Relaxed surfaces of HfTi7N8 (Fm-3m)

Miller indices refer to the conventional cell with roughly a = 8.6 Å. A slab's termination, or an adsorbate's site, needn't be the most stable one. Unless it was free, the lattice is the bulk crystal's, which may come from another functional.

A (100) slab with S added as an adsorbate (2 Hf, 16 N, 1 S and 14 Ti atoms), relaxed in RPBE with the first 16 atoms held:
33
Lattice="6.1092 0 0 0 6.1092 0 0 0 21.5154" pbc="T T F"
N 0 0 6.23
N 3.055 3.055 6.212
N 3.055 0 6.256
N 0 3.055 6.256
Ti 1.507 1.507 6.412
Ti 4.602 1.507 6.412
Ti 1.507 4.602 6.412
Ti 4.602 4.602 6.412
Ti 0 0 8.446
Ti 3.055 0 8.446
N 1.502 1.502 8.446
N 4.607 1.502 8.446
Ti 0 3.055 8.446
Hf 3.055 3.055 8.446
N 1.502 4.607 8.446
N 4.607 4.607 8.446
N 0 0 10.623
N 3.055 0.001 10.622
Ti 1.468 1.469 10.58
Ti 4.641 1.469 10.58
N 0 3.055 10.622
Ti 1.469 4.641 10.58
Ti 4.64 4.641 10.58
N 3.055 3.056 10.662
Ti 3.055 0.007 12.616
Ti 0 3.05 12.616
Ti 3.055 3.059 12.603
N 1.559 1.561 12.727
N 4.55 1.561 12.727
N 1.562 4.549 12.72
N 4.547 4.549 12.72
Hf 0 6.102 13.274
S 0 6.052 15.546

A (100) slab with S added as an adsorbate (2 Hf, 16 N, 1 S and 14 Ti atoms), relaxed in RPBE with the first 16 atoms held:
33
Lattice="6.1092 0 0 0 6.1092 0 0 0 21.5154" pbc="T T F"
N 0 0 6.23
N 3.055 3.055 6.212
N 3.055 0 6.256
N 0 3.055 6.256
Ti 1.507 1.507 6.412
Ti 4.602 1.507 6.412
Ti 1.507 4.602 6.412
Ti 4.602 4.602 6.412
Ti 0 0 8.446
Ti 3.055 0 8.446
N 1.502 1.502 8.446
N 4.607 1.502 8.446
Ti 0 3.055 8.446
Hf 3.055 3.055 8.446
N 1.502 4.607 8.446
N 4.607 4.607 8.446
N 3.055 0.016 10.598
Ti 1.453 1.522 10.569
Ti 4.656 1.522 10.569
N 3.055 3.041 10.644
Ti 1.464 4.592 10.574
Ti 4.645 4.592 10.574
N 0 0.001 10.695
N 0 3.051 10.675
Ti 3.055 0.02 12.555
Ti 3.055 3.078 12.592
N 1.647 4.587 12.609
N 4.462 4.587 12.609
N 1.538 1.535 12.82
N 4.572 1.535 12.82
Ti 0 3.057 12.915
Hf 0 6.036 13.037
S 0 4.31 14.952

A (100) slab with S added as an adsorbate (2 Hf, 16 N, 1 S and 14 Ti atoms), relaxed in RPBE with the first 16 atoms held:
33
Lattice="6.1092 0 0 0 6.1092 0 0 0 21.5154" pbc="T T F"
N 0 0 6.23
N 3.055 3.055 6.212
N 3.055 0 6.256
N 0 3.055 6.256
Ti 1.507 1.507 6.412
Ti 4.602 1.507 6.412
Ti 1.507 4.602 6.412
Ti 4.602 4.602 6.412
Ti 0 0 8.446
Ti 3.055 0 8.446
N 1.502 1.502 8.446
N 4.607 1.502 8.446
Ti 0 3.055 8.446
Hf 3.055 3.055 8.446
N 1.502 4.607 8.446
N 4.607 4.607 8.446
N 3.053 0 10.629
Ti 1.472 1.572 10.564
Ti 4.637 1.571 10.562
N -0.001 3.055 10.626
Ti 1.472 4.537 10.564
Ti 4.637 4.539 10.562
N 6.109 0 10.662
N 3.053 3.055 10.657
Ti 3.053 0 12.571
Ti 3.057 3.055 12.627
N 1.576 1.529 12.739
N 4.531 1.528 12.736
N 1.576 4.58 12.739
N 4.531 4.581 12.736
Hf 6.106 0 12.787
Ti 0 3.055 13.156
S 6.107 3.055 15.298

A (100) slab (2 Hf, 16 N and 14 Ti atoms), relaxed in r2SCAN with the first 16 atoms held:
32
Lattice="6.0485 0 0 0 6.0485 0 0 0 21.4495" pbc="T T F"
N 0 0 6.238
N 3.024 3.024 6.218
N 3.024 0 6.263
N 0 3.024 6.263
Ti 1.493 1.493 6.403
Ti 4.556 1.493 6.403
Ti 1.493 4.556 6.403
Ti 4.556 4.556 6.403
Ti 0 0 8.423
Ti 3.024 0 8.423
N 1.488 1.488 8.423
N 4.561 1.488 8.423
Ti 0 3.024 8.423
Hf 3.024 3.024 8.423
N 1.488 4.561 8.423
N 4.561 4.561 8.423
Ti 1.516 1.516 10.531
Ti 4.533 1.516 10.531
Ti 1.516 4.533 10.531
Ti 4.533 4.533 10.531
N 0 0 10.597
N 3.024 0 10.565
N 0 3.024 10.565
N 3.024 3.024 10.596
Ti 3.024 0 12.544
Ti 0 3.024 12.544
Ti 3.024 3.024 12.562
Hf 0 0 12.676
N 1.536 1.536 12.736
N 4.512 1.536 12.736
N 1.536 4.512 12.736
N 4.512 4.512 12.736

A (100) slab with H added as an adsorbate (1 H, 2 Hf, 16 N and 14 Ti atoms), relaxed in r2SCAN with the first 16 atoms held:
33
Lattice="6.0485 0 0 0 6.0485 0 0 0 21.4495" pbc="T T F"
N 0 0 6.238
N 3.024 3.024 6.218
N 3.024 0 6.263
N 0 3.024 6.263
Ti 1.493 1.493 6.403
Ti 4.556 1.493 6.403
Ti 1.493 4.556 6.403
Ti 4.556 4.556 6.403
Ti 0 0 8.423
Ti 3.024 0 8.423
N 1.488 1.488 8.423
N 4.561 1.488 8.423
Ti 0 3.024 8.423
Hf 3.024 3.024 8.423
N 1.488 4.561 8.423
N 4.561 4.561 8.423
Ti 1.468 1.468 10.542
Ti 4.58 1.468 10.542
Ti 1.468 4.58 10.542
Ti 4.58 4.58 10.542
N 0 0 10.592
N 3.024 0 10.567
N 0 3.024 10.567
N 3.024 3.024 10.609
Ti 3.024 0 12.548
Ti 0 3.024 12.548
Ti 3.024 3.024 12.544
N 1.537 1.537 12.695
N 4.512 1.537 12.695
N 1.537 4.512 12.695
N 4.512 4.512 12.695
Hf 0 0 12.993
H 0.001 0 14.868

A (100) slab with H added as an adsorbate (1 H, 2 Hf, 16 N and 14 Ti atoms), relaxed in r2SCAN with the first 16 atoms held:
33
Lattice="6.0485 0 0 0 6.0485 0 0 0 21.4495" pbc="T T F"
N 0 0 6.238
N 3.024 3.024 6.218
N 3.024 0 6.263
N 0 3.024 6.263
Ti 1.493 1.493 6.403
Ti 4.556 1.493 6.403
Ti 1.493 4.556 6.403
Ti 4.556 4.556 6.403
Ti 0 0 8.423
Ti 3.024 0 8.423
N 1.488 1.488 8.423
N 4.561 1.488 8.423
Ti 0 3.024 8.423
Hf 3.024 3.024 8.423
N 1.488 4.561 8.423
N 4.561 4.561 8.423
Ti 1.544 1.481 10.544
Ti 4.504 1.481 10.544
Ti 1.544 4.567 10.544
Ti 4.504 4.567 10.544
N 0 0 10.617
N 3.024 0 10.563
N 0 3.024 10.571
N 3.024 3.024 10.605
Ti 0 3.024 12.529
Ti 3.024 3.024 12.576
Hf 0 0 12.713
N 1.522 1.551 12.705
N 4.527 1.551 12.705
N 1.522 4.498 12.705
N 4.527 4.498 12.705
Ti 3.024 0 12.761
H 3.024 0 14.521

A (100) slab with S added as an adsorbate (2 Hf, 16 N, 1 S and 14 Ti atoms), relaxed in r2SCAN with the first 16 atoms held:
33
Lattice="6.0485 0 0 0 6.0485 0 0 0 21.4495" pbc="T T F"
N 0 0 6.238
N 3.024 3.024 6.218
N 3.024 0 6.263
N 0 3.024 6.263
Ti 1.493 1.493 6.403
Ti 4.556 1.493 6.403
Ti 1.493 4.556 6.403
Ti 4.556 4.556 6.403
Ti 0 0 8.423
Ti 3.024 0 8.423
N 1.488 1.488 8.423
N 4.561 1.488 8.423
Ti 0 3.024 8.423
Hf 3.024 3.024 8.423
N 1.488 4.561 8.423
N 4.561 4.561 8.423
Ti 1.507 1.441 10.528
Ti 4.548 1.452 10.529
Ti 1.507 4.607 10.528
Ti 4.548 4.597 10.529
N 0.002 0 10.648
N 3.022 0 10.629
N 0.016 3.024 10.556
N 3.011 3.024 10.603
N 4.542 1.625 12.54
Ti 0.018 3.024 12.501
Ti 3.048 3.024 12.54
N 4.542 4.424 12.54
N 1.52 1.521 12.743
N 1.52 4.527 12.743
Ti 3.03 0 12.85
Hf 5.976 0 12.974
S 4.261 0 14.867

A (100) slab with S added as an adsorbate (2 Hf, 16 N, 1 S and 14 Ti atoms), relaxed in r2SCAN with the first 16 atoms held:
33
Lattice="6.0485 0 0 0 6.0485 0 0 0 21.4495" pbc="T T F"
N 0 0 6.238
N 3.024 3.024 6.218
N 3.024 0 6.263
N 0 3.024 6.263
Ti 1.493 1.493 6.403
Ti 4.556 1.493 6.403
Ti 1.493 4.556 6.403
Ti 4.556 4.556 6.403
Ti 0 0 8.423
Ti 3.024 0 8.423
N 1.488 1.488 8.423
N 4.561 1.488 8.423
Ti 0 3.024 8.423
Hf 3.024 3.024 8.423
N 1.488 4.561 8.423
N 4.561 4.561 8.423
Ti 1.454 1.455 10.538
Ti 4.594 1.455 10.538
Ti 1.455 4.594 10.539
Ti 4.593 4.594 10.539
N 0 0.001 10.58
N 3.024 0 10.578
N 0 3.025 10.578
N 3.024 3.026 10.62
Ti 3.024 0.003 12.559
Ti 0 3.024 12.559
Ti 3.024 3.025 12.552
N 1.544 4.504 12.648
N 4.504 4.504 12.648
N 1.544 1.544 12.651
N 4.504 1.544 12.651
Hf 0 6.045 13.199
S 0 6.029 15.443

A (100) slab (2 Hf, 16 N and 14 Ti atoms), relaxed in HSE06+D4 with the first 16 atoms held:
32
Lattice="6.0485 0 0 0 6.0485 0 0 0 21.4495" pbc="T T F"
N 0 0 6.238
N 3.024 3.024 6.218
N 3.024 0 6.263
N 0 3.024 6.263
Ti 1.493 1.493 6.403
Ti 4.556 1.493 6.403
Ti 1.493 4.556 6.403
Ti 4.556 4.556 6.403
Ti 0 0 8.423
Ti 3.024 0 8.423
N 1.488 1.488 8.423
N 4.561 1.488 8.423
Ti 0 3.024 8.423
Hf 3.024 3.024 8.423
N 1.488 4.561 8.423
N 4.561 4.561 8.423
N 3.024 0 10.524
Ti 1.527 1.527 10.466
Ti 4.522 1.527 10.466
N 0 3.024 10.524
Ti 1.527 4.522 10.466
Ti 4.522 4.522 10.466
N 0 0 10.554
N 3.024 3.024 10.574
Ti 3.024 0 12.456
Ti 0 3.024 12.456
Ti 3.024 3.024 12.491
Hf 0 0 12.604
N 1.537 1.537 12.655
N 4.511 1.537 12.655
N 1.537 4.511 12.655
N 4.511 4.511 12.655

A (100) slab with H added as an adsorbate (1 H, 2 Hf, 16 N and 14 Ti atoms), relaxed in HSE06+D4 with the first 16 atoms held:
33
Lattice="6.0485 0 0 0 6.0485 0 0 0 21.4495" pbc="T T F"
N 0 0 6.238
N 3.024 3.024 6.218
N 3.024 0 6.263
N 0 3.024 6.263
Ti 1.493 1.493 6.403
Ti 4.556 1.493 6.403
Ti 1.493 4.556 6.403
Ti 4.556 4.556 6.403
Ti 0 0 8.423
Ti 3.024 0 8.423
N 1.488 1.488 8.423
N 4.561 1.488 8.423
Ti 0 3.024 8.423
Hf 3.024 3.024 8.423
N 1.488 4.561 8.423
N 4.561 4.561 8.423
N 3.024 0 10.526
Ti 1.445 1.445 10.464
Ti 4.604 1.445 10.464
N 0 3.024 10.526
Ti 1.445 4.604 10.464
Ti 4.604 4.604 10.464
N 0 0 10.571
N 3.024 3.024 10.6
Ti 3.024 0 12.454
Ti 0 3.024 12.454
Ti 3.024 3.024 12.468
N 1.539 1.539 12.612
N 4.51 1.539 12.612
N 1.539 4.509 12.612
N 4.51 4.51 12.612
Hf 0 0 12.931
H 0.001 0 14.808

A (100) slab with S added as an adsorbate (2 Hf, 16 N, 1 S and 14 Ti atoms), relaxed in HSE06+D4 with the first 16 atoms held:
33
Lattice="6.0485 0 0 0 6.0485 0 0 0 21.4495" pbc="T T F"
N 0 0 6.238
N 3.024 3.024 6.218
N 3.024 0 6.263
N 0 3.024 6.263
Ti 1.493 1.493 6.403
Ti 4.556 1.493 6.403
Ti 1.493 4.556 6.403
Ti 4.556 4.556 6.403
Ti 0 0 8.423
Ti 3.024 0 8.423
N 1.488 1.488 8.423
N 4.561 1.488 8.423
Ti 0 3.024 8.423
Hf 3.024 3.024 8.423
N 1.488 4.561 8.423
N 4.561 4.561 8.423
Ti 1.491 1.418 10.466
Ti 4.561 1.42 10.476
N 0.02 3.024 10.517
Ti 1.491 4.63 10.466
Ti 4.561 4.628 10.476
N 0 0 10.612
N 3.025 0 10.591
N 3.003 3.024 10.583
Ti 0.013 3.024 12.416
N 4.544 1.641 12.467
Ti 3.054 3.024 12.467
N 4.544 4.408 12.467
Ti 3.021 0 12.748
N 1.519 1.528 12.664
N 1.519 4.521 12.664
Hf 5.972 0 12.904
S 4.227 0 14.762

A (100) slab with N added as an adsorbate (2 Hf, 17 N and 14 Ti atoms), relaxed in r2SCAN with the first 16 atoms held:
33
Lattice="6.0485 0 0 0 6.0485 0 0 0 21.4495" pbc="T T F"
N 0 0 6.238
N 3.024 3.024 6.218
N 3.024 0 6.263
N 0 3.024 6.263
Ti 1.493 1.493 6.403
Ti 4.556 1.493 6.403
Ti 1.493 4.556 6.403
Ti 4.556 4.556 6.403
Ti 0 0 8.423
Ti 3.024 0 8.423
N 1.488 1.488 8.423
N 4.561 1.488 8.423
Ti 0 3.024 8.423
Hf 3.024 3.024 8.423
N 1.488 4.561 8.423
N 4.561 4.561 8.423
Ti 1.515 1.422 10.539
Ti 4.536 1.433 10.534
Ti 1.515 4.626 10.539
Ti 4.536 4.615 10.534
N 0.005 0 10.649
N 3.02 0 10.594
N 0.018 3.024 10.558
N 3.003 3.024 10.598
N 4.545 1.651 12.528
Ti 0.007 3.024 12.493
Ti 3.011 3.024 12.527
N 4.545 4.397 12.528
N 1.508 1.551 12.767
N 1.508 4.497 12.767
Hf 5.959 0 13.031
Ti 3.168 0 13.063
N 4.345 0 14.368

A (100) slab with N added as an adsorbate (2 Hf, 17 N and 14 Ti atoms), relaxed in r2SCAN with the first 16 atoms held:
33
Lattice="6.0485 0 0 0 6.0485 0 0 0 21.4495" pbc="T T F"
N 1.536 1.536 6.206
N 4.513 1.536 6.206
N 1.536 4.513 6.206
N 4.513 4.513 6.206
Hf 0 0 6.3
Ti 3.024 0 6.399
Ti 0 3.024 6.399
Ti 3.024 3.024 6.381
N 0 0 8.423
N 3.024 0 8.388
Ti 1.512 1.512 8.388
Ti 4.536 1.512 8.388
N 0 3.024 8.388
N 3.024 3.024 8.354
Ti 1.512 4.536 8.388
Ti 4.536 4.536 8.388
Ti 0.019 0 10.509
Ti 2.986 0 10.473
N 4.562 1.49 10.544
Ti 0.011 3.024 10.478
Hf 3.006 3.024 10.514
N 4.562 4.559 10.544
N 1.491 1.49 10.571
N 1.491 4.559 10.571
Ti 4.635 1.547 12.524
Ti 4.635 4.501 12.524
N 5.975 0 12.629
N 3.12 0 12.657
Ti 1.493 1.464 12.667
N 0.031 3.024 12.714
N 3.064 3.024 12.718
Ti 1.493 4.585 12.667
N 2.291 0 13.793

A (100) slab with N added as an adsorbate (2 Hf, 17 N and 14 Ti atoms), relaxed in HSE06+D4 with the first 16 atoms held:
33
Lattice="6.0485 0 0 0 6.0485 0 0 0 21.4495" pbc="T T F"
N 0 0 6.238
N 3.024 3.024 6.218
N 3.024 0 6.263
N 0 3.024 6.263
Ti 1.493 1.493 6.403
Ti 4.556 1.493 6.403
Ti 1.493 4.556 6.403
Ti 4.556 4.556 6.403
Ti 0 0 8.423
Ti 3.024 0 8.423
N 1.488 1.488 8.423
N 4.561 1.488 8.423
Ti 0 3.024 8.423
Hf 3.024 3.024 8.423
N 1.488 4.561 8.423
N 4.561 4.561 8.423
Ti 1.513 1.4 10.478
Ti 4.539 1.401 10.483
N 0.024 3.024 10.52
Ti 1.513 4.649 10.478
Ti 4.539 4.647 10.483
N 0.006 0 10.611
N 3.019 0 10.559
N 2.991 3.024 10.575
Ti 6.045 3.024 12.41
N 4.546 1.663 12.459
Ti 3.009 3.024 12.454
N 4.546 4.386 12.459
N 1.507 1.563 12.69
N 1.507 4.485 12.69
Hf 5.965 0 12.945
Ti 3.186 0 12.99
N 4.329 0 14.28

A (100) slab with Cl added as an adsorbate (1 Cl, 2 Hf, 16 N and 14 Ti atoms), relaxed in RPBE with the first 16 atoms held:
33
Lattice="6.1092 0 0 0 6.1092 0 0 0 21.5154" pbc="T T F"
N 0 0 6.23
N 3.055 3.055 6.212
N 3.055 0 6.256
N 0 3.055 6.256
Ti 1.507 1.507 6.412
Ti 4.602 1.507 6.412
Ti 1.507 4.602 6.412
Ti 4.602 4.602 6.412
Ti 0 0 8.446
Ti 3.055 0 8.446
N 1.502 1.502 8.446
N 4.607 1.502 8.446
Ti 0 3.055 8.446
Hf 3.055 3.055 8.446
N 1.502 4.607 8.446
N 4.607 4.607 8.446
N 3.055 0 10.605
Ti 1.482 1.482 10.58
Ti 4.627 1.482 10.58
N 0 3.055 10.605
Ti 1.482 4.628 10.58
Ti 4.627 4.628 10.58
N 0 0.001 10.664
N 3.055 3.054 10.651
Ti 3.055 0 12.596
Ti 0 3.055 12.596
Ti 3.055 3.054 12.596
N 1.553 1.553 12.752
N 4.557 1.553 12.752
N 1.552 4.557 12.752
N 4.557 4.557 12.752
Hf 0 0 13.088
Cl 0 0 15.496

A (100) slab with Cl added as an adsorbate (1 Cl, 2 Hf, 16 N and 14 Ti atoms), relaxed in RPBE with the first 16 atoms held:
33
Lattice="6.1092 0 0 0 6.1092 0 0 0 21.5154" pbc="T T F"
N 0 0 6.23
N 3.055 3.055 6.212
N 3.055 0 6.256
N 0 3.055 6.256
Ti 1.507 1.507 6.412
Ti 4.602 1.507 6.412
Ti 1.507 4.602 6.412
Ti 4.602 4.602 6.412
Ti 0 0 8.446
Ti 3.055 0 8.446
N 1.502 1.502 8.446
N 4.607 1.502 8.446
Ti 0 3.055 8.446
Hf 3.055 3.055 8.446
N 1.502 4.607 8.446
N 4.607 4.607 8.446
N 3.055 0 10.608
Ti 1.495 1.556 10.581
Ti 4.614 1.556 10.581
N 0 3.055 10.642
N 3.055 3.055 10.649
Ti 1.495 4.553 10.581
Ti 4.614 4.554 10.581
N 0 0 10.655
Ti 3.054 0 12.578
Ti 3.055 3.055 12.629
Hf 0 0 12.772
N 1.572 1.532 12.75
N 4.538 1.532 12.751
Ti 0.002 3.055 12.844
N 1.572 4.577 12.75
N 4.538 4.577 12.751
Cl 0.001 3.055 15.211
